Relaxed structures from a DFT study of GaMe3 adsorbed on Si(100)-(2×1), with one Cl on each dimer atom

They can include metastable forms and reference structures, such as a clean host or a free molecule. Learned potentials proposed many of the starting structures, and made any amorphous part.

A slab (C3Cl8GaH25Si56), relaxed in r2SCAN+rVV10 with the first 32 atoms held:
93
Lattice="10.8715 0 0 0 10.8715 0 0 0 32" pbc="T T F"
H 0.805 0.805 5.004
H 6.24 0.804 5
H 1.913 1.913 5.004
H 7.35 1.914 5
H 3.523 3.523 5.004
H 8.958 3.522 5
H 4.63 4.63 5.004
H 10.068 4.632 5
H 0.804 6.24 5
H 6.241 6.241 5.004
H 7.348 7.348 5.004
H 1.914 7.35 5
H 3.522 8.958 5
H 8.959 8.959 5.004
H 4.632 10.068 5
H 10.066 10.066 5.004
Si 0 0 5.927
Si 5.436 0 5.927
Si 2.718 2.718 5.927
Si 8.154 2.718 5.927
Si 0 5.436 5.927
Si 5.436 5.436 5.927
Si 2.718 8.154 5.927
Si 8.154 8.154 5.927
Si 4.077 1.359 7.286
Si 9.513 1.359 7.286
Si 1.359 4.077 7.286
Si 6.795 4.077 7.286
Si 4.077 6.795 7.286
Si 9.513 6.795 7.286
Si 1.359 9.513 7.286
Si 6.795 9.513 7.286
Si 8.132 0.022 8.643
Si 5.458 2.696 8.642
Si 10.85 2.74 8.643
Si 8.176 5.414 8.642
Si 2.696 5.457 8.642
Si 0.022 8.133 8.643
Si 5.415 8.176 8.643
Si 2.74 10.85 8.642
Si 1.359 1.357 9.921
Si 4.078 4.076 9.921
Si 6.797 6.795 9.921
Si 9.513 9.513 9.923
Si 6.795 1.359 10.078
Si 9.512 4.077 10.077
Si 1.359 6.795 10.076
Si 4.077 9.514 10.077
Si 0 -0.001 11.245
Si 2.719 2.715 11.241
Si 5.439 5.435 11.241
Si 8.155 8.154 11.245
Si 5.437 0 11.475
Si 8.154 2.718 11.475
Si 10.87 5.437 11.472
Si 2.717 8.156 11.472
Si 9.579 1.293 12.726
Si 4.01 1.424 12.726
Si 1.421 4.007 12.716
Si 6.73 4.144 12.726
Si 4.146 6.733 12.715
Si 9.448 6.862 12.727
Si 6.861 9.447 12.726
Si 1.292 9.578 12.727
Si 2.215 0.502 13.94
Si 0.504 2.214 13.938
Si 4.932 3.222 13.937
Si 3.223 4.931 13.913
Si 7.652 5.939 13.94
Si 5.939 7.65 13.938
Si 10.37 8.656 13.944
Si 8.658 10.368 13.941
Cl 2.689 5.465 15.84
Cl 2.712 0.005 15.873
Cl 0.008 2.722 15.87
Cl 5.409 2.747 15.881
Cl 8.147 5.443 15.874
Cl 5.432 8.146 15.87
Cl 10.867 8.158 15.877
Cl 8.156 10.87 15.872
H 2.494 2.547 17.65
H 5.586 5.66 17.659
C 2.989 2.73 18.607
C 5.401 5.17 18.618
H 3.835 2.046 18.681
H 6.094 4.331 18.702
Ga 3.521 4.616 18.719
H 1.171 5.689 18.658
H 2.418 6.954 18.67
C 2.142 5.975 19.067
H 2.267 2.482 19.389
H 5.636 5.899 19.397
H 2.018 6.087 20.149

A slab (C3Cl8GaH25Si56), relaxed in r2SCAN+rVV10 with the first 32 atoms held:
93
Lattice="10.8715 0 0 0 10.8715 0 0 0 32" pbc="T T F"
H 0.805 0.805 5.004
H 6.24 0.804 5
H 1.913 1.913 5.004
H 7.35 1.914 5
H 3.523 3.523 5.004
H 8.958 3.522 5
H 4.63 4.63 5.004
H 10.068 4.632 5
H 0.804 6.24 5
H 6.241 6.241 5.004
H 7.348 7.348 5.004
H 1.914 7.35 5
H 3.522 8.958 5
H 8.959 8.959 5.004
H 4.632 10.068 5
H 10.066 10.066 5.004
Si 0 0 5.927
Si 5.436 0 5.927
Si 2.718 2.718 5.927
Si 8.154 2.718 5.927
Si 0 5.436 5.927
Si 5.436 5.436 5.927
Si 2.718 8.154 5.927
Si 8.154 8.154 5.927
Si 4.077 1.359 7.286
Si 9.513 1.359 7.286
Si 1.359 4.077 7.286
Si 6.795 4.077 7.286
Si 4.077 6.795 7.286
Si 9.513 6.795 7.286
Si 1.359 9.513 7.286
Si 6.795 9.513 7.286
Si 8.132 0.022 8.644
Si 5.459 2.696 8.643
Si 10.85 2.74 8.643
Si 8.176 5.414 8.642
Si 2.696 5.457 8.643
Si 0.021 8.133 8.643
Si 5.415 8.176 8.643
Si 2.74 10.85 8.642
Si 1.358 1.357 9.922
Si 4.078 4.076 9.921
Si 6.797 6.796 9.922
Si 9.512 9.513 9.925
Si 6.795 1.359 10.079
Si 9.511 4.077 10.078
Si 1.358 6.795 10.076
Si 4.077 9.514 10.078
Si 0 0 11.247
Si 2.72 2.715 11.241
Si 5.439 5.434 11.241
Si 8.154 8.154 11.248
Si 5.436 0 11.477
Si 8.153 2.718 11.477
Si 10.869 5.438 11.473
Si 2.716 8.156 11.472
Si 9.579 1.293 12.729
Si 4.01 1.424 12.728
Si 1.42 4.007 12.715
Si 6.729 4.143 12.728
Si 4.146 6.733 12.715
Si 9.448 6.861 12.73
Si 6.861 9.447 12.729
Si 1.292 9.578 12.728
Si 2.215 0.502 13.942
Si 0.505 2.215 13.942
Si 4.929 3.223 13.941
Si 3.22 4.933 13.913
Si 7.651 5.939 13.943
Si 5.939 7.649 13.94
Si 10.37 8.656 13.947
Si 8.658 10.368 13.943
Cl 2.675 5.483 15.833
Cl 2.71 0.003 15.875
Cl 8.158 -0.001 15.875
Cl 0.023 2.723 15.877
Cl 5.404 2.75 15.886
Cl 8.142 5.443 15.878
Cl 5.431 8.139 15.874
Cl 10.866 8.162 15.882
H 2.704 2.559 17.606
H 5.548 5.628 17.696
H 1.135 5.943 18.613
H 2.459 7.128 18.604
C 2.774 2.869 18.652
H 5.957 4.266 18.74
Ga 3.406 4.724 18.737
C 5.321 5.148 18.651
C 2.117 6.181 19.027
H 3.467 2.182 19.142
H 1.784 2.749 19.096
H 5.596 5.859 19.434
H 1.987 6.335 20.103

A slab (C3Cl8GaH25Si56), relaxed in r2SCAN+rVV10 with the first 32 atoms held:
93
Lattice="10.8715 0 0 0 10.8715 0 0 0 32" pbc="T T F"
H 0.805 0.805 5.004
H 6.24 0.804 5
H 1.913 1.913 5.004
H 7.35 1.914 5
H 3.523 3.523 5.004
H 8.958 3.522 5
H 4.63 4.63 5.004
H 10.068 4.632 5
H 0.804 6.24 5
H 6.241 6.241 5.004
H 7.348 7.348 5.004
H 1.914 7.35 5
H 3.522 8.958 5
H 8.959 8.959 5.004
H 4.632 10.068 5
H 10.066 10.066 5.004
Si 0 0 5.927
Si 5.436 0 5.927
Si 2.718 2.718 5.927
Si 8.154 2.718 5.927
Si 0 5.436 5.927
Si 5.436 5.436 5.927
Si 2.718 8.154 5.927
Si 8.154 8.154 5.927
Si 4.077 1.359 7.286
Si 9.513 1.359 7.286
Si 1.359 4.077 7.286
Si 6.795 4.077 7.286
Si 4.077 6.795 7.286
Si 9.513 6.795 7.286
Si 1.359 9.513 7.286
Si 6.795 9.513 7.286
Si 8.132 0.022 8.643
Si 5.458 2.696 8.643
Si 10.849 2.74 8.643
Si 8.175 5.414 8.643
Si 2.696 5.458 8.642
Si 0.022 8.132 8.644
Si 5.415 8.175 8.643
Si 2.74 10.85 8.643
Si 1.359 1.36 9.922
Si 4.078 4.08 9.921
Si 6.795 6.795 9.924
Si 9.512 9.513 9.924
Si 6.796 1.359 10.078
Si 9.512 4.077 10.079
Si 1.359 6.793 10.078
Si 4.077 9.512 10.077
Si -0.001 0.002 11.244
Si 2.718 2.722 11.241
Si 5.436 5.436 11.248
Si 8.154 8.154 11.247
Si 8.153 2.718 11.477
Si 0 5.435 11.476
Si 2.72 8.15 11.474
Si 5.437 10.87 11.472
Si 9.577 1.293 12.729
Si 4.013 1.428 12.716
Si 1.425 4.011 12.727
Si 6.727 4.141 12.73
Si 4.142 6.727 12.729
Si 9.446 6.859 12.728
Si 6.859 9.446 12.727
Si 1.29 9.572 12.72
Si 2.215 0.502 13.917
Si 0.505 2.212 13.94
Si 4.93 3.219 13.944
Si 3.22 4.931 13.944
Si 7.65 5.938 13.942
Si 5.938 7.65 13.944
Si 10.366 8.659 13.939
Si 8.653 10.369 13.942
Cl 2.783 0.018 15.847
Cl 0.028 2.699 15.883
Cl 5.42 2.719 15.879
Cl 2.724 5.432 15.876
Cl 8.153 5.442 15.875
Cl 5.444 8.143 15.88
Cl 0.01 8.178 15.873
Cl 8.158 10.864 15.876
H 2.806 8.026 17.452
H 10.703 0.251 17.723
C 2.401 8.14 18.462
H 1.565 7.446 18.564
H 4.244 0.175 18.745
H 10.173 9.76 18.709
Ga 1.878 10.014 18.735
C 0.005 10.591 18.663
H 3.017 1.455 18.821
C 3.276 0.453 19.167
H 3.191 7.846 19.157
H 10.651 0.421 19.47
H 3.398 0.503 20.254

A slab (C3Cl8GaH25Si56), relaxed in r2SCAN+rVV10 with the first 32 atoms held:
93
Lattice="10.8715 0 0 0 10.8715 0 0 0 32" pbc="T T F"
H 0.805 0.805 5.004
H 6.24 0.804 5
H 1.913 1.913 5.004
H 7.35 1.914 5
H 3.523 3.523 5.004
H 8.958 3.522 5
H 4.63 4.63 5.004
H 10.068 4.632 5
H 0.804 6.24 5
H 6.241 6.241 5.004
H 7.348 7.348 5.004
H 1.914 7.35 5
H 3.522 8.958 5
H 8.959 8.959 5.004
H 4.632 10.068 5
H 10.066 10.066 5.004
Si 0 0 5.927
Si 5.436 0 5.927
Si 2.718 2.718 5.927
Si 8.154 2.718 5.927
Si 0 5.436 5.927
Si 5.436 5.436 5.927
Si 2.718 8.154 5.927
Si 8.154 8.154 5.927
Si 4.077 1.359 7.286
Si 9.513 1.359 7.286
Si 1.359 4.077 7.286
Si 6.795 4.077 7.286
Si 4.077 6.795 7.286
Si 9.513 6.795 7.286
Si 1.359 9.513 7.286
Si 6.795 9.513 7.286
Si 8.132 0.022 8.642
Si 5.458 2.696 8.644
Si 10.851 2.739 8.643
Si 8.175 5.414 8.643
Si 2.696 5.458 8.642
Si 0.022 8.132 8.643
Si 5.413 8.176 8.643
Si 2.74 10.85 8.644
Si 1.36 1.358 9.925
Si 4.074 4.076 9.922
Si 6.794 6.796 9.921
Si 9.514 9.515 9.921
Si 6.795 1.357 10.078
Si 9.513 4.076 10.076
Si 1.361 6.795 10.077
Si 4.077 9.513 10.079
Si 0 0 11.248
Si 2.718 2.717 11.248
Si 5.433 5.437 11.241
Si 8.153 8.158 11.24
Si 5.436 0 11.478
Si 8.156 2.715 11.473
Si 0.003 5.434 11.472
Si 2.719 8.154 11.477
Si 9.579 1.294 12.73
Si 4.013 1.425 12.73
Si 1.423 4.009 12.728
Si 6.724 4.138 12.715
Si 4.143 6.728 12.729
Si 9.452 6.865 12.713
Si 6.862 9.446 12.728
Si 1.293 9.577 12.729
Si 2.215 0.503 13.942
Si 0.503 2.214 13.948
Si 4.933 3.225 13.943
Si 3.217 4.933 13.941
Si 7.655 5.936 13.91
Si 5.944 7.646 13.942
Si 10.367 8.656 13.942
Si 8.658 10.368 13.944
Cl 8.22 5.378 15.823
Cl 2.717 0.005 15.875
Cl 0.01 2.696 15.887
Cl 5.439 2.749 15.881
Cl 2.711 5.426 15.873
Cl 5.465 8.126 15.886
Cl 10.848 8.152 15.877
Cl 8.166 10.862 15.88
H 5.222 5.465 17.571
H 7.849 8.202 17.947
H 8.221 3.371 18.351
C 5.506 5.559 18.623
H 9.63 4.407 18.654
Ga 7.45 5.798 18.74
H 9.315 7.587 18.725
C 8.226 7.601 18.777
C 8.595 4.212 18.94
H 4.958 6.41 19.033
H 5.176 4.648 19.127
H 7.938 8.115 19.698
H 8.596 3.895 19.987

A slab (C3Cl8GaH25Si56), relaxed in r2SCAN+rVV10 with the first 32 atoms held:
93
Lattice="10.8715 0 0 0 10.8715 0 0 0 32" pbc="T T F"
H 0.805 0.805 5.004
H 6.24 0.804 5
H 1.913 1.913 5.004
H 7.35 1.914 5
H 3.523 3.523 5.004
H 8.958 3.522 5
H 4.63 4.63 5.004
H 10.068 4.632 5
H 0.804 6.24 5
H 6.241 6.241 5.004
H 7.348 7.348 5.004
H 1.914 7.35 5
H 3.522 8.958 5
H 8.959 8.959 5.004
H 4.632 10.068 5
H 10.066 10.066 5.004
Si 0 0 5.927
Si 5.436 0 5.927
Si 2.718 2.718 5.927
Si 8.154 2.718 5.927
Si 0 5.436 5.927
Si 5.436 5.436 5.927
Si 2.718 8.154 5.927
Si 8.154 8.154 5.927
Si 4.077 1.359 7.286
Si 9.513 1.359 7.286
Si 1.359 4.077 7.286
Si 6.795 4.077 7.286
Si 4.077 6.795 7.286
Si 9.513 6.795 7.286
Si 1.359 9.513 7.286
Si 6.795 9.513 7.286
Si 8.132 0.022 8.643
Si 5.458 2.696 8.642
Si 10.85 2.74 8.642
Si 8.177 5.414 8.642
Si 2.697 5.457 8.643
Si 0.021 8.133 8.643
Si 5.415 8.176 8.642
Si 2.74 10.849 8.643
Si 1.36 1.359 9.92
Si 4.078 4.076 9.922
Si 6.796 6.795 9.921
Si 9.512 9.513 9.924
Si 6.794 1.359 10.078
Si 9.514 4.077 10.077
Si 1.359 6.796 10.077
Si 4.077 9.512 10.078
Si 0 0.003 11.243
Si 2.717 2.717 11.242
Si 5.437 5.438 11.242
Si 8.152 8.154 11.245
Si 5.435 0.002 11.475
Si 8.152 2.72 11.474
Si 0.004 5.433 11.474
Si 2.721 8.151 11.475
Si 9.577 1.295 12.726
Si 4.01 1.426 12.726
Si 1.441 4.02 12.724
Si 6.727 4.143 12.725
Si 4.136 6.715 12.725
Si 9.447 6.858 12.723
Si 6.858 9.448 12.728
Si 1.295 9.58 12.721
Si 2.214 0.503 13.94
Si 0.509 2.221 13.923
Si 4.914 3.239 13.927
Si 7.647 5.943 13.935
Si 5.93 7.648 13.931
Si 10.368 8.659 13.93
Si 8.657 10.369 13.938
Si 3.211 4.945 13.98
C 2.8 5.363 15.766
H 2.042 6.149 15.808
Cl 2.698 0.001 15.876
Cl 0.024 2.744 15.867
Cl 5.406 2.753 15.88
Cl 8.144 5.454 15.878
Cl 5.405 8.119 15.871
Cl 0.01 8.175 15.869
Cl 8.162 10.863 15.875
H 2.428 4.464 16.264
H 3.709 5.714 16.261
H 0.079 5.644 17.63
Cl 2.631 8.05 18.446
C 0.487 5.37 18.604
H 4.839 5.438 18.611
Ga 2.35 5.905 18.711
H 3.944 3.916 18.84
H 0.36 4.298 18.753
C 3.999 4.967 19.123
H 10.785 5.907 19.363
H 4.188 5.022 20.198

The free adsorbate (C3GaH9), relaxed in r2SCAN+rVV10:
13
C3GaH9
Ga 0.016 -0.018 0.001
C -0.512 -1.897 -0.174
H 0.336 -2.582 -0.171
H -1.057 -2.036 -1.113
H -1.197 -2.183 0.627
C -1.363 1.343 0.299
H -2.342 1.031 -0.067
H -1.101 2.298 -0.158
H -1.46 1.52 1.375
C 1.892 0.535 -0.123
H 2.128 1.304 0.615
H 2.589 -0.295 -0.003
H 2.07 0.979 -1.107
